Relaxed structures: BaHf0.75Ti0.25O3/LaAl0.5Lu0.5O3 on PrScO3(001)

Each layer is strained to the substrate's lattice, and an alloy is one ordered cell. In a superlattice, the layers' middles were held while the interfaces relaxed.

Bulk LaAl0.5Lu0.5O3, strained in its (001) plane, started from a⁻a⁻c⁺ tilts (LaAl0.5Lu0.5O3), relaxed in r2SCAN:
{"group": "P2_1/c", "cell": {"a": 5.708, "b": 5.708, "c": 9.745, "beta": 125.51}, "sites": [["Al", "2a", 0, 0, 0], ["La", "4e", 0.2404, 0.5343, 0.2486], ["Lu", "2d", 0.5, 0, 0.5], ["O", "4e", 0.1486, 0.7257, 0.9521], ["O", "4e", 0.2228, 0.1993, 0.9536], ["O", "4e", 0.3218, 0.5229, 0.7331]]}

Bulk LaAl0.5Lu0.5O3, strained in its (001) plane, started from a⁻a⁻c⁻ tilts (LaAl0.5Lu0.5O3), relaxed in r2SCAN:
{"group": "P-1", "cell": {"a": 5.578, "b": 5.628, "c": 5.674, "alpha": 91.16, "beta": 119.04, "gamma": 118.76}, "sites": [["Al", "1a", 0, 0, 0], ["La", "2i", 0.4932, 0.7536, 0.2344], ["Lu", "1g", 0, 0.5, 0.5], ["O", "2i", 0.1005, 0.3001, 0.8306], ["O", "2i", 0.1064, 0.828, 0.811], ["O", "2i", 0.469, 0.2282, 0.3281]]}

A superlattice of the two layers (6 Al, 11 Ba, 8 Hf, 13 La, 7 Lu, 72 O and 3 Ti atoms), relaxed in r2SCAN:
120
Lattice="5.708 0 0 0 5.708 0 0.1531 -0.0001 48.8618" pbc="T T T"
Hf 5.651 0.02 0.042
Lu 2.869 2.902 0.039
O 3.92 1.033 0.139
O 4.712 3.926 0.14
O 0.116 0.022 2.134
Ba 5.692 2.831 2.243
Ba 2.854 5.69 2.242
O 2.755 2.869 2.279
O 4.267 1.474 4.202
Ti 2.832 2.845 4.224
O 4.226 4.261 4.202
Hf 5.71 5.699 4.242
O 1.496 1.421 4.279
O 1.427 4.206 4.281
O 5.69 0 6.301
Ba 5.701 2.849 6.276
O 2.872 2.853 6.266
Ba 2.855 5.704 6.276
Hf 5.708 0 8.393
O 4.105 1.253 8.393
O 1.253 1.603 8.393
Hf 2.854 2.854 8.393
O 4.455 4.105 8.393
O 1.603 4.455 8.393
Ba 2.854 0 10.54
O 5.708 0 10.505
Ba 5.708 2.854 10.54
O 2.854 2.854 10.552
Hf 5.708 0 12.59
O 1.492 1.441 12.589
O 4.267 1.492 12.59
Ti 2.854 2.854 12.59
O 1.441 4.216 12.589
O 4.216 4.267 12.59
Ba 2.854 0 14.639
O 2.854 2.854 14.627
Ba 5.708 2.854 14.639
O 5.708 0 14.674
O 4.108 1.255 16.817
O 1.245 1.604 16.777
Hf 2.845 2.852 16.785
O 4.453 4.102 16.815
O 1.605 4.457 16.758
Hf 5.711 5.703 16.797
Ba 5.707 2.848 18.929
O 2.772 2.857 18.94
Ba 2.852 5.706 18.935
O 5.765 5.682 18.917
O 4.278 1.487 20.864
O 4.178 4.292 20.94
Hf 5.696 0.004 21.026
Ti 2.891 2.865 20.983
O 1.527 1.372 21.125
O 1.459 4.238 21.139
O 3.042 2.712 22.887
O 5.368 0.004 23.08
La 2.871 0.121 23.077
Ba 5.745 2.893 23.057
O 1.647 4.607 24.699
O 1.269 1.465 24.84
Lu 2.884 2.844 25.067
Al 0.091 5.698 25.062
O 4.255 1.153 25.323
O 4.62 4.185 25.363
O 0.511 0.061 26.928
La 5.711 2.677 27.019
La 2.925 5.541 27.001
O 2.392 3.017 27.167
O 4.011 1.295 28.614
O 4.439 3.985 28.656
Lu 5.742 0.003 29.025
Al 2.902 2.868 29.021
O 1.353 1.733 29.368
O 1.78 4.429 29.413
O 3.411 2.715 30.873
La 2.854 0.199 30.994
La 0.1 3.055 31.016
O 5.247 5.579 31.146
O 1.178 1.566 32.617
O 1.593 4.57 32.629
Al 5.767 0 32.997
Lu 2.913 2.854 32.997
O 4.233 1.137 33.364
O 4.648 4.142 33.376
O 0.577 0.131 34.845
La 5.732 2.658 34.969
La 2.972 5.512 34.991
O 2.419 2.985 35.114
O 4.056 1.288 36.583
O 4.471 3.991 36.595
Lu 5.791 0 36.963
Al 2.937 2.854 36.963
O 1.402 1.716 37.331
O 1.817 4.42 37.343
O 3.454 2.723 38.812
La 2.901 0.196 38.935
La 0.141 3.05 38.957
O 5.296 5.577 39.08
O 1.233 1.566 40.526
O 1.637 4.566 40.541
Al 5.816 0.004 40.9
Lu 2.96 2.857 40.911
O 4.286 1.147 41.275
O 4.688 4.151 41.29
O 0.635 0.134 42.718
La 5.78 2.667 42.863
La 3.025 5.518 42.888
O 2.46 2.988 43.014
O 4.118 1.307 44.473
O 4.511 3.999 44.479
Lu 0.147 5.707 44.798
Al 2.972 2.871 44.857
O 1.458 1.706 45.208
O 1.852 4.417 45.216
O 3.473 2.733 46.713
La 2.959 0.257 46.805
La 0.15 3.051 46.811
O 5.353 5.586 46.874
O 1.251 1.678 48.489
O 1.813 4.626 48.491
